Relaxed structures from a DFT study of the etch step (*O)3Si(CF3) + H2O(g) → (*O)2Si(CF3)(OH) + *OH (H2O breaking the Si-O back bond) on α-cristobalite SiO2(101) with 4.9 single silanols per nm²

They can include metastable forms, forms that only their symmetry keeps from distorting, and reference structures, such as a clean host or a free molecule. Many lattices were held, and may come from another functional. Learned potentials proposed many of the starting structures, and made any amorphous part.

A slab (1 C, 3 F, 17 H, 64 O and 32 Si atoms), relaxed in r2SCAN+rVV10 with the first 40 atoms held:
117
Lattice="12.8567 0 0 -2.0524 12.6918 0 0 0 25" pbc="T T F"
H 7.08 2.814 6
H 3.353 5.987 6
H -0.375 9.16 6
H 8.755 12.333 6
H 1.73 0.184 6.474
H 10.859 3.357 6.474
H 7.132 6.53 6.474
H 3.405 9.703 6.474
O 5.86 1.102 7.332
O 2.133 4.275 7.332
O 11.262 7.448 7.332
O 7.535 10.621 7.332
Si 6.589 2.542 7.355
Si 2.862 5.715 7.355
Si -0.866 8.888 7.355
Si 8.264 12.061 7.355
Si 2.254 0.294 7.843
O 9.266 0.518 7.774
Si 11.383 3.467 7.843
O 5.539 3.691 7.774
Si 7.656 6.64 7.843
O 1.812 6.864 7.774
Si 3.929 9.813 7.843
O 10.942 10.037 7.774
O 0 2.816 7.898
O 9.129 5.989 7.898
O 5.402 9.162 7.898
O 1.675 12.335 7.898
Si 5.232 0.017 8.345
O 2.383 1.84 8.29
Si 1.505 3.19 8.345
O 11.512 5.013 8.29
Si 10.634 6.363 8.345
O 7.785 8.186 8.29
Si 6.907 9.536 8.345
O 4.058 11.358 8.29
O 7.806 2.577 8.414
O 4.078 5.75 8.414
O 0.351 8.923 8.414
O 9.48 12.096 8.414
Si 9.105 1.717 8.859
O 10.407 2.674 8.865
Si 5.378 4.893 8.853
O 6.681 5.847 8.865
Si 1.648 8.063 8.853
O 2.953 9.027 8.877
Si 10.781 11.238 8.853
O -0.77 12.192 8.867
O 5.244 0.635 9.843
O 1.519 3.842 9.816
O 10.655 7.019 9.819
O 6.924 10.172 9.822
O 5.177 4.32 10.349
O 1.445 7.478 10.342
O 10.597 10.66 10.349
O 8.914 1.142 10.359
O 0.031 2.188 11.22
Si 0.821 3.601 11.245
O 9.164 5.397 11.23
O 5.605 8.325 11.169
Si 6.244 9.817 11.237
H 4.179 10.648 11.224
Si 4.588 0.474 11.309
Si 9.975 6.8 11.262
O 1.915 11.67 11.397
O 3.457 1.603 11.565
O -0.194 4.815 11.563
O 8.976 8.025 11.59
O 5.046 10.87 11.588
Si 9.401 1.39 11.885
Si 5.668 4.464 11.888
Si 1.942 7.665 11.874
Si 11.079 10.894 11.88
O 7.154 3.866 12.071
O 3.422 7.052 12.061
O -0.295 10.295 12.107
O 10.855 0.748 12.151
O 9.561 2.968 12.202
O -1.661 12.463 12.233
Si 8.681 4.316 12.345
O 2.074 9.232 12.25
O 5.722 0.718 12.435
Si 12.404 1.14 12.37
O 1.979 3.624 12.374
O 5.773 6.001 12.361
O 11.139 6.806 12.389
Si 4.97 7.396 12.353
O 7.381 9.985 12.37
Si 1.249 10.611 12.45
Si 3.283 2.737 12.727
Si -0.407 5.92 12.732
Si 8.724 9.147 12.738
O 4.613 3.652 12.802
O 0.889 6.89 12.825
O 10.004 10.136 12.827
O 8.349 0.666 12.878
Si 6.893 0.352 13.482
H 4.851 10.813 13.717
O -0.205 1.824 13.827
O 8.876 4.979 13.818
O 5.108 8.189 13.763
O 1.383 11.175 13.959
O -0.76 5.187 14.141
H 0.692 1.737 14.183
O 2.914 2.077 14.161
H 9.767 4.914 14.188
H 5.99 8.232 14.16
O 8.363 8.437 14.155
O 4.617 11.612 14.207
H -0.356 4.328 14.316
H 2.271 11.221 14.337
H 8.79 7.601 14.372
H 3.618 1.686 14.691
F 6.788 2.818 14.748
C 6.643 1.502 14.995
F 5.364 1.351 15.505
F 7.476 1.202 16.008
